Relaxed point defects in HgZn2Te3 (Cc)

Each is one defect in a periodic cell, named by the atoms that it adds and removes. Nearby atoms may have rearranged, and its site needn't be the most stable one. Unless it was free, the lattice is the bulk crystal's, which may come from another functional.

One Te vacancy (Hg8Te23Zn16, charge +2), relaxed in r2SCAN+rVV10:
47
Lattice="-6.3148 6.6098 7.174 -6.3148 -6.6098 7.174 8.904 6.6098 7.1857" pbc="T T T"
Hg -1.549 -1.651 3.748
Te -4.958 -3.112 6.271
Te -5.185 1.071 6.27
Te -1.154 3.438 6.288
Te -1.184 -1.196 6.437
Te -4.965 5.315 6.373
Te 2.609 5.398 6.4
Hg -2.539 1.158 7.137
Zn 1.342 3.288 7.202
Zn -2.477 5.548 7.187
Zn 5.101 5.498 7.176
Te -2.438 -3.411 9.826
Te -6.381 -1.081 9.806
Te -6.168 3.118 9.801
Te 1.379 3.113 9.838
Te -2.58 5.47 9.812
Te 4.935 5.569 9.81
Te -2.459 1.231 9.951
Te 1.331 7.863 9.959
Hg 0.14 5.456 10.689
Hg -3.72 -1.105 10.786
Zn -7.565 1.08 10.761
Zn 0.013 1.072 10.782
Zn -3.735 3.336 10.833
Zn 3.828 3.368 10.784
Zn 3.772 7.705 10.853
Zn -7.88 -2.804 10.951
Zn -3.206 7.655 10.976
Te -7.655 1.09 13.397
Te -0.073 1.082 13.429
Te -3.661 3.438 13.447
Te -3.902 7.688 13.435
Te 0.104 10.063 13.42
Te 0.067 5.387 13.524
Hg 2.658 1.105 13.791
Hg -4.996 1.149 14.313
Hg -1.187 7.752 14.325
Zn 2.541 9.854 14.348
Zn -8.789 3.238 14.358
Zn -1.191 3.278 14.356
Zn -4.985 5.474 14.386
Zn 2.514 5.518 14.357
Te -1.161 3.094 17.003
Te -5.109 5.529 17.012
Te -1.152 7.866 17.145
Hg -2.424 5.478 17.866
Zn -6.272 3.375 17.951

One Te vacancy (Hg8Te23Zn16, charge -2), relaxed in r2SCAN+rVV10:
47
Lattice="-6.3148 6.6098 7.174 -6.3148 -6.6098 7.174 8.904 6.6098 7.1857" pbc="T T T"
Te -1.202 -1.357 6.128
Te -1.195 3.365 6.09
Te -5.161 1.094 6.191
Te -5.1 -3.357 6.265
Te 2.63 5.332 6.359
Te -5.187 5.656 6.577
Hg -2.431 0.961 7.018
Zn -2.638 5.415 7.043
Zn -2.606 -3.358 7.09
Zn 1.27 3.223 7.133
Zn -6.227 3.317 7.153
Zn 5.115 5.578 7.282
Hg -6.501 -4.586 8.844
Te -2.523 5.357 9.731
Te -2.607 -3.636 9.791
Te -6.432 -0.966 9.756
Te 1.4 3.086 9.799
Te -6.313 3.196 9.81
Te -2.415 1.157 9.898
Te 5.242 5.547 9.906
Te 1.328 7.822 9.93
Hg -6.16 6.124 10.435
Zn -7.684 -3.101 10.608
Hg -3.746 -1.202 10.671
Zn -7.643 1.15 10.746
Zn -3.836 3.221 10.677
Hg 0.138 5.407 10.71
Zn -3.878 7.413 10.736
Zn 3.864 7.598 10.731
Zn 3.912 3.449 10.781
Zn -0.095 9.882 10.783
Zn 0.033 1.057 10.911
Te -7.71 1.028 13.384
Te -3.7 3.43 13.358
Te -3.906 7.613 13.392
Te 0.109 10.065 13.422
Te 0.125 1.062 13.541
Te 0.085 5.333 13.549
Hg -5.016 1.101 14.234
Zn -1.229 3.154 14.32
Zn 2.65 5.464 14.272
Hg -1.168 7.736 14.29
Zn -5.148 5.442 14.374
Te -1.278 3.215 17.01
Te -5.22 5.453 17.02
Te -1.244 7.806 17.132
Hg -2.561 5.491 18.15

One Te vacancy (Hg8Te23Zn16, charge -1, atomic moments summing to 0.7 μB), relaxed in r2SCAN+rVV10:
47
Lattice="-6.3148 6.6098 7.174 -6.3148 -6.6098 7.174 8.904 6.6098 7.1857" pbc="T T T"
Hg 0.087 -0.446 3.344
Te -1.193 -1.293 6.124
Te -1.195 3.376 6.073
Te -5.16 1.105 6.205
Te -5.121 -3.358 6.301
Te 2.631 5.338 6.372
Te -5.185 5.662 6.563
Zn -2.605 -3.34 7.047
Hg -2.444 1.01 7.043
Zn -2.634 5.431 7.035
Zn 1.255 3.239 7.141
Zn -6.231 3.331 7.154
Zn 5.111 5.554 7.304
Hg -6.574 -4.797 8.67
Te -6.427 -0.998 9.75
Te -2.549 5.384 9.725
Te -2.575 -3.597 9.763
Te 1.365 3.093 9.808
Te -6.278 3.244 9.815
Te -2.408 1.152 9.917
Te 5.23 5.507 9.946
Te 1.328 7.819 9.93
Zn -7.654 -3.156 10.575
Hg -3.749 -1.199 10.694
Zn -7.629 1.166 10.733
Zn -3.802 3.231 10.7
Hg 0.126 5.428 10.741
Zn -3.823 7.462 10.745
Zn 3.855 7.568 10.743
Zn 3.867 3.414 10.757
Zn -0.072 9.889 10.783
Zn 0.053 1.034 10.894
Te -7.709 1.044 13.371
Te -3.699 3.424 13.371
Te -3.912 7.635 13.392
Te 0.111 10.07 13.428
Te 0.101 1.052 13.552
Te 0.08 5.334 13.564
Hg -5.023 1.1 14.238
Zn -1.239 3.159 14.332
Zn 2.649 5.485 14.275
Hg -1.162 7.745 14.287
Zn -5.125 5.448 14.359
Te -1.254 3.163 17.017
Te -5.188 5.449 17.006
Te -1.241 7.802 17.131
Hg -2.534 5.467 18.136

One Hg vacancy (Hg7Te24Zn16, charge -2), relaxed in r2SCAN+rVV10:
47
Lattice="-6.3148 6.6098 7.174 -6.3148 -6.6098 7.174 8.904 6.6098 7.1857" pbc="T T T"
Te 0.069 1.288 2.479
Hg -1.132 -0.978 3.482
Zn -1.192 3.258 3.593
Te -5.165 1.076 6.245
Te -5.114 -3.429 6.343
Te -1.212 -1.28 6.343
Te -1.186 3.477 6.255
Te 2.621 5.353 6.377
Te -5.16 5.666 6.517
Zn -2.638 -3.364 7.139
Zn -6.225 -1.207 7.135
Hg -2.463 1.115 7.101
Zn -6.194 3.36 7.132
Zn -2.653 5.516 7.143
Zn 1.289 3.245 7.23
Zn 5.128 5.615 7.182
Te -2.432 -3.477 9.825
Te -6.427 -1.096 9.809
Te -6.25 3.169 9.824
Te -2.62 5.538 9.825
Te 1.392 3.118 9.877
Te 5.005 5.498 9.852
Te -2.446 1.244 9.967
Te 1.342 7.845 9.973
Hg -3.743 -1.144 10.688
Hg 0.068 5.441 10.732
Zn -7.585 1.088 10.77
Zn -3.786 3.364 10.778
Zn -3.905 7.709 10.752
Zn 3.855 7.687 10.784
Zn 0.009 1.074 10.931
Zn 3.879 3.35 10.924
Te -7.671 1.077 13.419
Te -3.66 3.467 13.443
Te -3.868 7.69 13.411
Te 0.144 10.091 13.444
Te 0.171 1.071 13.531
Te 0.12 5.344 13.576
Hg -4.981 1.13 14.288
Hg -1.133 7.747 14.289
Zn -1.156 3.146 14.356
Zn -5.05 5.52 14.395
Te -1.133 3.17 17.044
Te -5.099 5.541 17.035
Te -1.176 7.828 17.135
Zn -6.287 3.377 17.966
Hg -2.407 5.446 18.12

One Zn vacancy (Hg8Te24Zn15, charge -2), relaxed in r2SCAN+rVV10:
47
Lattice="-6.3148 6.6098 7.174 -6.3148 -6.6098 7.174 8.904 6.6098 7.1857" pbc="T T T"
Te -0.054 1.498 2.894
Hg -1.046 -1.01 3.433
Te -1.131 3.518 6.127
Te -5.136 1.078 6.225
Te -4.977 -3.155 6.268
Te -1.217 -1.217 6.335
Te 2.618 5.348 6.348
Te -4.992 5.388 6.358
Hg -2.388 1.263 7.076
Zn -6.273 3.252 7.179
Zn 1.216 3.274 7.223
Zn -2.476 5.446 7.209
Zn 5.085 5.532 7.223
Hg -6.219 -5.499 7.323
Zn -6.287 -1.059 7.282
Te -2.443 -3.443 9.844
Te -6.252 3.124 9.838
Te -2.65 5.544 9.848
Te -6.523 -1.281 9.862
Te 1.395 3.15 9.876
Te 5.039 5.54 9.861
Te -2.457 1.228 9.952
Te 1.324 7.837 9.957
Hg -3.878 -1.107 10.624
Zn -7.533 0.969 10.721
Hg 0.04 5.46 10.75
Zn -3.895 7.715 10.735
Zn 3.836 7.767 10.737
Zn 0.021 1.089 10.823
Zn -3.776 3.346 10.772
Zn 3.889 3.369 10.806
Te -7.679 1.067 13.398
Te -3.696 3.468 13.432
Te -3.876 7.716 13.418
Te 0.127 10.065 13.442
Te -0.025 1.086 13.456
Te 0.105 5.342 13.581
Hg -4.989 1.109 14.273
Hg -1.183 7.721 14.311
Zn -8.802 3.26 14.357
Zn -5.061 5.541 14.369
Zn -1.25 3.229 14.465
Te -1.004 3.105 17.049
Te -5.115 5.535 17.02
Te -1.164 7.824 17.154
Hg -2.379 5.348 17.828
Zn -6.291 3.363 17.956

One interstitial Te atom (Hg8Te25Zn16, charge -2), loosely relaxed in r2SCAN+rVV10:
49
Lattice="-6.3148 6.6098 7.174 -6.3148 -6.6098 7.174 8.904 6.6098 7.1857" pbc="T T T"
Te -0.157 1.292 2.595
Hg -1.175 -1.141 3.512
Zn 2.079 1.421 3.973
Te -1.25 3.35 5.46
Te -5.156 1.029 6.208
Te -4.924 5.242 6.347
Te -4.805 -3.201 6.425
Te -1.209 -1.304 6.383
Te 2.64 5.302 6.357
Te 2.28 1.259 6.56
Hg -2.356 1.246 6.842
Zn -2.33 5.316 6.884
Zn 5.078 5.493 7.24
Zn 1.625 3.429 7.922
Te -0.735 4.195 8.574
Te -6.339 -1.202 9.732
Te -2.382 1.481 9.806
Te -6.316 3.066 9.798
Te 5.021 5.441 9.877
Te -2.486 -3.471 10.021
Te -3.339 5.937 10.009
Te 1.235 7.742 10.026
Zn -7.994 -3.274 10.147
Te 1.828 3.09 10.505
Hg -3.525 -0.894 10.574
Zn -3.887 3.522 10.73
Zn -7.475 0.916 10.754
Zn 0.103 1.164 10.787
Zn 3.721 7.553 10.774
Zn 0.021 9.905 10.831
Hg -0.583 5.663 10.886
Zn 4.301 3.151 11.016
Te -7.63 1.046 13.388
Te -0.035 1.004 13.431
Te -3.811 3.413 13.362
Te 0.11 10.02 13.472
Te 0.044 5.315 13.568
Hg 2.739 1.025 14.183
Zn -1.339 3.162 14.173
Zn 2.597 5.483 14.308
Hg -1.275 7.691 14.274
Hg -4.955 1.02 14.376
Zn -5.051 5.51 14.385
Zn 2.581 9.789 14.353
Zn -8.705 3.164 14.57
Te -1.556 3.084 16.776
Te -5.259 5.497 17.019
Te -1.029 7.64 17.13
Hg -2.603 5.455 17.917

One interstitial Te atom (Hg8Te25Zn16, charge -1, atomic moments summing to 0.6 μB), loosely relaxed in r2SCAN+rVV10:
49
Lattice="-6.3148 6.6098 7.174 -6.3148 -6.6098 7.174 8.904 6.6098 7.1857" pbc="T T T"
Te -0.051 1.281 2.728
Hg -1.157 -1.149 3.512
Te -2.108 3.384 5.656
Te -5.344 1.023 6.226
Te -4.857 -3.123 6.42
Te -1.164 -1.287 6.37
Te 2.419 1.131 6.389
Te -5.14 5.447 6.417
Te 2.706 5.379 6.351
Hg -2.612 0.973 6.99
Zn 5.13 5.537 7.24
Zn -2.663 5.654 7.384
Zn 1.794 3.296 7.63
Te -0.609 4.014 8.069
Te -6.323 -1.141 9.829
Te -2.399 1.4 9.846
Te -6.291 3.078 9.82
Te -2.427 -3.439 9.947
Te 5.042 5.523 9.882
Te -2.983 5.783 10.041
Te 1.266 7.736 10.012
Te 1.836 2.969 10.255
Zn -7.768 -3.248 10.359
Hg -0.066 5.253 10.628
Hg -3.549 -0.961 10.655
Zn -3.858 3.442 10.741
Zn -7.534 0.962 10.795
Zn 0.075 1.088 10.769
Zn 3.748 7.65 10.785
Zn 0.053 9.893 10.824
Zn 4.275 3.278 11.021
Zn -4.015 7.944 10.966
Te -7.698 1.048 13.429
Te -0.123 1.098 13.404
Te -3.859 3.401 13.374
Te 0.041 5.273 13.498
Te 0.102 10.06 13.461
Hg 2.545 1.215 14.238
Zn -1.415 3.229 14.225
Hg -1.135 7.674 14.236
Hg -5.027 1.02 14.386
Zn -5.024 5.517 14.418
Zn 2.485 5.474 14.392
Zn 2.554 9.862 14.374
Zn -8.724 3.215 14.498
Te -1.391 3.126 16.822
Te -5.179 5.472 17.035
Te -1.06 7.728 17.117
Hg -2.499 5.464 17.95

One interstitial Hg atom (Hg9Te24Zn16, charge +2), loosely relaxed in r2SCAN+rVV10:
49
Lattice="-6.3148 6.6098 7.174 -6.3148 -6.6098 7.174 8.904 6.6098 7.1857" pbc="T T T"
Te 0.208 1.53 2.667
Hg -2.32 -1.068 4.391
Te -4.867 -3.086 6.208
Te -5.066 1.005 6.183
Te -1.1 3.488 6.287
Te -4.933 5.335 6.363
Te 2.689 5.372 6.386
Te -1.062 -1.21 6.694
Zn 5.242 5.521 6.994
Zn -6.21 3.169 7.086
Zn -6.29 -1.106 7.211
Hg -2.466 1.266 7.238
Zn 1.375 3.269 7.209
Zn -2.473 5.521 7.235
Te 4.767 5.542 9.636
Te -6.399 -1.087 9.849
Te -6.087 2.845 9.773
Te 1.344 3.144 9.833
Te -2.357 -3.433 9.893
Hg -6.273 5.489 9.881
Te -2.596 5.525 9.862
Te 1.289 7.845 9.946
Te -2.375 1.176 10.024
Hg -3.726 -1.158 10.741
Zn 3.739 7.747 10.746
Zn 0.112 1.045 10.775
Zn -3.619 3.302 10.815
Zn 3.777 3.332 10.758
Hg 0.093 5.459 10.752
Zn -3.659 7.744 10.822
Zn -7.671 -3.184 10.865
Zn -7.691 1.011 10.884
Te 0.056 1.116 13.401
Te -3.605 3.42 13.434
Te -3.776 7.736 13.427
Te 0.23 10.028 13.417
Te -7.616 1.072 13.474
Te 0.15 5.357 13.567
Hg 2.757 1.167 14.108
Hg -4.921 1.117 14.304
Hg -1.098 7.734 14.285
Zn -8.767 3.207 14.449
Zn -1.145 3.244 14.369
Zn -4.757 5.54 14.381
Te -1.137 3.128 17.008
Te -5.036 5.514 16.998
Te -1.173 7.871 17.117
Hg -2.375 5.475 17.886
Zn -6.213 3.384 17.96

One interstitial Hg atom (Hg9Te24Zn16, charge +1, atomic moments summing to 0.6 μB), relaxed in r2SCAN+rVV10:
49
Lattice="-6.3148 6.6098 7.174 -6.3148 -6.6098 7.174 8.904 6.6098 7.1857" pbc="T T T"
Te 0.354 1.614 2.599
Zn -1.285 3.362 3.656
Hg -2.337 -1.101 4.3
Te -4.858 -3.085 6.192
Te -5.07 1.019 6.187
Te -1.111 3.466 6.269
Te 2.648 5.356 6.316
Te -4.908 5.343 6.364
Te -1.092 -1.237 6.771
Zn -6.197 3.187 7.109
Zn 5.17 5.511 7.071
Zn -6.295 -1.109 7.186
Hg -2.446 1.224 7.23
Zn 1.36 3.26 7.201
Zn -2.447 5.522 7.228
Te 4.53 5.531 9.622
Te -5.984 2.864 9.75
Te -6.47 -1.069 9.821
Te 1.308 3.098 9.833
Te -2.344 -3.423 9.928
Te -2.561 5.524 9.856
Hg -6.403 5.551 9.919
Te -2.39 1.165 10.037
Te 1.265 7.898 9.954
Hg -3.814 -1.165 10.673
Hg 0.128 5.468 10.706
Zn 0.084 1.005 10.799
Zn -3.584 3.323 10.835
Zn 3.742 3.295 10.753
Zn 3.712 7.76 10.758
Zn -7.614 1.098 10.85
Zn -3.609 7.722 10.853
Te 0.037 1.083 13.43
Te 0.228 10.058 13.446
Te -7.608 1.081 13.459
Te -3.594 3.427 13.456
Te 0.147 5.353 13.539
Te -3.784 7.705 13.451
Hg 2.754 1.168 14.082
Hg -4.908 1.104 14.309
Hg -1.085 7.739 14.288
Zn -1.13 3.238 14.384
Zn -4.826 5.516 14.408
Zn -8.767 3.189 14.479
Te -1.098 3.09 17.02
Te -4.952 5.531 17.037
Te -1.129 7.89 17.124
Hg -2.277 5.467 17.899
Zn -6.211 3.452 17.978

One interstitial Zn atom (Hg8Te24Zn17, charge +2), relaxed in r2SCAN+rVV10:
49
Lattice="-6.3148 6.6098 7.174 -6.3148 -6.6098 7.174 8.904 6.6098 7.1857" pbc="T T T"
Te 0.065 1.236 2.749
Hg -1.296 -1.177 3.588
Te -4.924 -3.118 6.232
Te -5.13 1.02 6.226
Te -1.149 3.404 6.251
Te -4.99 5.359 6.345
Te -1.153 -1.277 6.371
Te 2.632 5.325 6.365
Hg -2.457 1.082 7.088
Zn 1.321 3.228 7.169
Zn -2.448 5.48 7.177
Zn 5.102 5.482 7.188
Zn -5.098 5.516 9.016
Te -2.406 -3.475 9.825
Te -6.357 -1.104 9.821
Te -6.213 3.08 9.831
Te 1.391 3.07 9.813
Te 4.995 5.505 9.81
Te -2.438 1.204 9.919
Te -2.545 5.509 9.866
Te 1.359 7.859 9.903
Hg -3.667 -1.158 10.729
Zn -7.619 -3.163 10.811
Zn -7.637 0.942 10.839
Zn 0.016 1.056 10.788
Zn -3.704 3.283 10.818
Zn 3.837 3.351 10.783
Hg 0.457 5.445 10.843
Zn -3.736 7.738 10.824
Zn 3.813 7.656 10.791
Zn 0.036 9.923 10.803
Te -0.074 1.044 13.411
Te -7.641 1.059 13.438
Te -3.665 3.433 13.438
Te -3.85 7.659 13.43
Te 0.151 10.056 13.43
Te 0.08 5.343 13.597
Hg -4.94 1.086 14.23
Hg 2.587 1.241 14.16
Hg -1.169 7.757 14.259
Zn 2.609 9.772 14.316
Zn -8.786 3.229 14.366
Zn -1.21 3.201 14.373
Zn -4.998 5.488 14.375
Zn 2.568 5.497 14.378
Te -1.13 3.099 17.033
Te -5.147 5.489 17.008
Te -1.144 7.87 17.116
Hg -2.433 5.48 17.554

One interstitial Zn atom (Hg8Te24Zn17, charge +1, atomic moments summing to 0.6 μB), relaxed in r2SCAN+rVV10:
49
Lattice="-6.3148 6.6098 7.174 -6.3148 -6.6098 7.174 8.904 6.6098 7.1857" pbc="T T T"
Te 0.018 1.249 2.772
Hg -1.324 -1.172 3.585
Te -4.928 -3.144 6.239
Te -5.129 1.032 6.229
Te -1.128 3.416 6.261
Te -4.98 5.345 6.294
Te -1.185 -1.278 6.379
Te 2.624 5.327 6.368
Hg -2.455 1.103 7.1
Zn -6.317 -1.118 7.199
Zn 1.346 3.206 7.192
Zn -2.456 5.478 7.184
Zn 5.097 5.485 7.189
Zn -5.081 5.522 9.012
Te -2.408 -3.496 9.838
Te -6.345 -1.098 9.828
Te -6.247 3.084 9.844
Te 1.434 3.065 9.827
Te 4.964 5.513 9.816
Te -2.437 1.218 9.932
Te -2.495 5.507 9.868
Te 1.395 7.871 9.925
Hg -3.657 -1.162 10.726
Hg 0.294 5.443 10.729
Zn -7.607 -3.175 10.806
Zn -7.622 0.979 10.816
Zn 0.031 1.065 10.773
Zn -3.723 3.31 10.803
Zn 3.865 3.334 10.787
Zn -3.77 7.704 10.8
Zn 3.838 7.694 10.79
Te -0.076 1.045 13.403
Te -7.635 1.052 13.432
Te -3.659 3.443 13.431
Te -3.835 7.647 13.417
Te 0.141 10.053 13.423
Te 0.123 5.329 13.56
Hg 2.594 1.191 14.188
Hg -4.936 1.103 14.265
Hg -1.138 7.717 14.259
Zn 2.603 9.791 14.327
Zn -8.794 3.212 14.376
Zn -1.189 3.221 14.366
Zn -5.018 5.49 14.36
Te -1.117 3.122 17.015
Te -5.162 5.497 16.987
Te -1.143 7.847 17.106
Hg -2.46 5.471 17.694
Zn -6.266 3.323 17.96

Te in place of one Zn atom (Hg8Te25Zn15, charge +2), relaxed in r2SCAN+rVV10:
48
Lattice="-6.3148 6.6098 7.174 -6.3148 -6.6098 7.174 8.904 6.6098 7.1857" pbc="T T T"
Te 0.167 1.082 2.643
Hg -1.317 -1.212 3.602
Te -1.311 3.328 3.636
Te -5.166 1.091 6.233
Te -4.924 -3.133 6.269
Te -1.165 -1.235 6.392
Te -4.975 5.334 6.352
Te 2.609 5.382 6.42
Te -1.107 3.459 6.648
Hg -2.526 1.054 7.152
Zn 5.094 5.503 7.21
Zn -2.541 5.606 7.249
Zn 1.446 3.244 7.327
Te -2.403 -3.48 9.838
Te -6.26 -0.927 9.792
Te -6.258 3.151 9.811
Te 4.976 5.528 9.836
Te 1.409 3.136 9.936
Te -2.643 5.555 9.866
Te 1.288 7.838 9.947
Te -2.476 1.28 9.963
Hg 0.067 5.455 10.697
Hg -3.503 -1.149 10.815
Zn -7.641 1.147 10.831
Zn 0.008 1.086 10.785
Zn -3.811 3.384 10.758
Zn 3.875 3.355 10.825
Zn 3.729 7.617 10.801
Zn -3.7 7.731 10.883
Te -7.649 1.089 13.438
Te -0.078 1.056 13.41
Te -3.729 3.476 13.379
Te 0.126 10.087 13.425
Te 0.088 5.374 13.54
Te -3.844 7.697 13.47
Hg 2.63 1.136 14.027
Zn -1.255 3.251 14.185
Hg -4.965 1.16 14.297
Zn 2.563 5.504 14.292
Hg -1.14 7.762 14.269
Zn -8.783 3.254 14.38
Zn -4.998 5.529 14.399
Zn 2.566 9.865 14.357
Te -1.481 3.134 16.828
Te -5.159 5.535 17.013
Te -1.163 7.857 17.111
Hg -2.501 5.567 17.902
Zn -6.267 3.363 17.972

Te in place of one Zn atom (Hg8Te25Zn15, charge +1, atomic moments summing to 0.6 μB), relaxed in r2SCAN+rVV10:
48
Lattice="-6.3148 6.6098 7.174 -6.3148 -6.6098 7.174 8.904 6.6098 7.1857" pbc="T T T"
Te 0.258 0.978 2.646
Hg -1.31 -1.203 3.644
Te -5.122 1.094 6.245
Te -4.954 -3.128 6.294
Te -4.928 5.29 6.33
Te -1.204 -1.208 6.43
Te -1.065 3.537 6.415
Te 2.632 5.392 6.469
Hg -2.417 1.221 7.091
Zn -6.299 -1.049 7.192
Zn 5.124 5.522 7.23
Zn 1.36 3.276 7.342
Zn -2.484 5.556 7.259
Te -6.161 -0.865 9.83
Te -6.293 3.161 9.799
Te -2.4 -3.458 9.851
Te -2.459 1.3 9.944
Te 4.977 5.51 9.857
Te -2.66 5.563 9.878
Te 1.411 3.14 9.953
Te 1.229 7.773 9.971
Te -7.701 -3.318 10.238
Zn -3.848 3.378 10.731
Zn -7.623 1.134 10.83
Zn 0.003 1.101 10.81
Zn 3.874 3.341 10.849
Hg 0.007 5.403 10.777
Zn 3.658 7.545 10.841
Hg -3.445 -1.111 10.873
Zn -3.665 7.753 10.932
Te -3.759 3.49 13.349
Te -7.658 1.097 13.445
Te -0.035 1.073 13.441
Te 0.124 10.08 13.429
Te -3.845 7.724 13.513
Te 0.108 5.344 13.621
Hg 2.703 1.076 14.084
Zn -1.305 3.228 14.225
Hg -4.972 1.173 14.309
Hg -1.131 7.742 14.283
Zn 2.574 9.851 14.345
Zn -8.805 3.258 14.381
Zn -5.025 5.543 14.39
Te -1.693 3.075 16.824
Te -5.177 5.548 17.017
Te -1.159 7.847 17.129
Hg -2.503 5.559 17.892
Zn -6.255 3.353 17.969

Hg in place of one Te atom (Hg9Te23Zn16, charge -2), loosely relaxed in r2SCAN+rVV10:
48
Lattice="-6.3148 6.6098 7.174 -6.3148 -6.6098 7.174 8.904 6.6098 7.1857" pbc="T T T"
Hg 0.6 2.347 3.303
Te -1.213 -1.326 6.034
Te -5.223 1.057 6.153
Te -1.319 3.453 6.232
Te -5.117 -3.397 6.328
Te 2.545 5.254 6.339
Te -5.203 5.609 6.507
Hg -2.503 0.945 6.917
Zn -2.595 -3.289 7.075
Zn -6.262 -1.189 7.114
Zn 1.186 3.174 7.15
Zn -6.242 3.284 7.144
Zn -2.686 5.507 7.177
Zn 5.012 5.492 7.265
Hg -7.186 -5.439 8.271
Te -2.423 -3.633 9.778
Te -6.398 -0.841 9.778
Te -2.502 1.125 9.776
Te 1.442 3.062 9.806
Te -6.275 3.208 9.801
Te -2.449 5.371 9.825
Te 5.251 5.498 9.871
Te 1.395 7.82 9.909
Hg -6.001 6.055 10.333
Zn -0.031 1.027 10.646
Hg -3.686 -1.277 10.671
Zn -3.79 3.215 10.689
Hg 0.244 5.4 10.72
Zn 3.91 7.558 10.708
Zn -7.785 -2.823 10.756
Zn -7.619 1.227 10.817
Zn 0.023 9.904 10.787
Zn 3.933 3.453 10.87
Zn -3.675 7.39 10.961
Te -0.269 0.999 13.244
Te -7.724 1.059 13.434
Te -3.76 3.42 13.352
Te 0.109 10.051 13.426
Te 0.091 5.317 13.551
Te -3.822 7.592 13.573
Hg -5.018 1.059 14.224
Zn -1.284 3.179 14.25
Zn -5.192 5.425 14.341
Hg -1.084 7.721 14.418
Te -1.203 3.161 16.948
Te -5.144 5.434 16.975
Te -1.205 7.816 17.218
Hg -2.48 5.419 18.101

Hg in place of one Te atom (Hg9Te23Zn16, charge -4), loosely relaxed in r2SCAN+rVV10:
48
Lattice="-6.3148 6.6098 7.174 -6.3148 -6.6098 7.174 8.904 6.6098 7.1857" pbc="T T T"
Hg -0.919 -0.599 2.582
Zn -1.651 2.948 3.263
Hg 0.343 1.605 3.782
Te -1.054 -1.188 6.091
Te -4.804 -3.201 6.225
Te -5.137 1.083 6.22
Te -1.219 3.61 6.322
Te 2.56 5.279 6.309
Te -5.145 5.664 6.662
Hg -2.326 1.127 6.953
Zn -6.165 -1.176 7.191
Zn 1.232 3.189 7.233
Zn -6.16 3.304 7.245
Zn 5.015 5.505 7.182
Zn -2.622 5.521 7.365
Hg -6.782 -4.688 8.122
Te -2.286 -3.442 9.787
Te -6.528 -1.305 9.822
Te 4.916 5.503 9.798
Te -2.577 1.18 9.855
Te 1.431 2.991 9.873
Te -6.345 3.116 9.881
Te -2.613 5.466 9.992
Te 1.207 7.747 10.009
Hg -3.84 -1.25 10.609
Zn -0.134 1.014 10.747
Zn -3.907 3.279 10.745
Zn -7.396 0.941 10.799
Zn 3.942 3.342 10.817
Hg 0.069 5.25 10.753
Zn 3.704 7.601 10.76
Zn -3.576 7.716 10.894
Te -0.118 1.005 13.342
Te -3.765 3.427 13.397
Te -7.643 1.034 13.457
Te 0.2 10.074 13.472
Te 0.173 5.261 13.599
Te -3.624 7.697 13.607
Hg -4.973 1.054 14.341
Zn -1.297 3.15 14.262
Zn -8.63 3.383 14.257
Zn -5.025 5.572 14.374
Hg -0.947 7.694 14.455
Te -1.538 3.193 16.917
Te -5.05 5.551 17.027
Te -1.035 7.8 17.26
Zn -6.202 3.403 17.988
Hg -2.402 5.552 18.275

Hg in place of one Te atom (Hg9Te23Zn16, charge -1, atomic moments summing to 0.6 μB), relaxed in r2SCAN+rVV10:
48
Lattice="-6.3148 6.6098 7.174 -6.3148 -6.6098 7.174 8.904 6.6098 7.1857" pbc="T T T"
Hg 0.41 2.339 2.801
Te -1.209 -1.339 6.067
Te -5.179 1.025 6.206
Te -5.084 -3.278 6.307
Te -1.247 3.425 6.284
Te -5.045 5.332 6.338
Te 2.57 5.317 6.39
Hg -2.449 0.931 7.017
Zn -2.57 -3.294 7.156
Zn -6.288 3.182 7.208
Zn 1.237 3.225 7.202
Zn -2.588 5.496 7.211
Zn 5.024 5.473 7.334
Hg -6.495 -5.669 7.509
Te -2.519 -3.601 9.845
Te -6.438 -0.817 9.832
Te -6.294 3.196 9.845
Te -2.452 1.157 9.88
Te 1.396 3.104 9.856
Te -2.542 5.417 9.853
Te 5.271 5.511 9.926
Te 1.351 7.826 9.948
Hg -6.097 6.063 10.181
Hg -3.729 -1.205 10.718
Zn -3.812 3.233 10.728
Hg 0.146 5.435 10.732
Zn 0.018 1.033 10.777
Zn -7.695 1.238 10.834
Zn 3.879 3.481 10.819
Zn 3.859 7.529 10.757
Zn -0.023 9.882 10.839
Zn -7.766 -2.802 10.869
Zn -3.832 7.45 10.912
Te -0.157 1.006 13.408
Te -3.712 3.42 13.401
Te -7.732 1.074 13.457
Te -3.918 7.619 13.514
Te 0.097 10.044 13.47
Te 0.06 5.349 13.573
Hg -5.031 1.102 14.264
Zn -1.239 3.202 14.339
Zn -5.19 5.421 14.363
Zn 2.572 5.473 14.366
Hg -1.192 7.732 14.363
Te -1.147 3.076 17.001
Te -5.198 5.423 17.006
Te -1.264 7.849 17.189
Hg -2.476 5.403 17.855

Hg in place of one Te atom (Hg9Te23Zn16, charge -3, atomic moments summing to 0.5 μB), relaxed in r2SCAN+rVV10:
48
Lattice="-6.3148 6.6098 7.174 -6.3148 -6.6098 7.174 8.904 6.6098 7.1857" pbc="T T T"
Hg -0.673 -0.657 2.359
Hg 0.329 1.567 3.802
Te -1.107 -1.254 6.034
Te -5.137 1.064 6.196
Te -4.935 -3.297 6.292
Te -1.256 3.551 6.25
Te 2.573 5.282 6.356
Te -5.176 5.634 6.579
Hg -2.361 1.046 6.942
Zn -6.203 -1.166 7.147
Zn 1.219 3.181 7.178
Zn -6.164 3.276 7.198
Zn -2.67 5.506 7.265
Zn 5.033 5.484 7.258
Hg -7.015 -4.589 8.236
Te -2.376 -3.502 9.81
Te -6.441 -1.075 9.807
Te -2.51 1.182 9.838
Te 1.414 3.046 9.842
Te -6.282 3.081 9.852
Te -2.594 5.436 9.912
Te 5.071 5.487 9.876
Te 1.289 7.773 9.997
Zn -7.738 -3.258 10.51
Hg -3.75 -1.208 10.68
Hg 0.093 5.328 10.746
Zn 3.804 7.585 10.745
Zn -0.069 1.037 10.751
Zn -3.849 3.257 10.755
Zn 3.902 3.386 10.85
Zn 0.054 9.955 10.825
Zn -7.531 1.052 10.863
Zn -3.551 7.605 10.979
Te -0.134 0.995 13.358
Te -3.737 3.418 13.41
Te -7.669 1.043 13.489
Te 0.18 10.057 13.477
Te 0.144 5.275 13.594
Te -3.669 7.643 13.643
Hg -4.98 1.065 14.323
Zn -1.277 3.152 14.324
Zn -8.738 3.37 14.271
Zn -5.099 5.502 14.362
Hg -0.956 7.699 14.475
Te -1.359 3.184 16.996
Te -5.126 5.498 17.01
Te -1.127 7.799 17.271
Hg -2.49 5.484 18.187
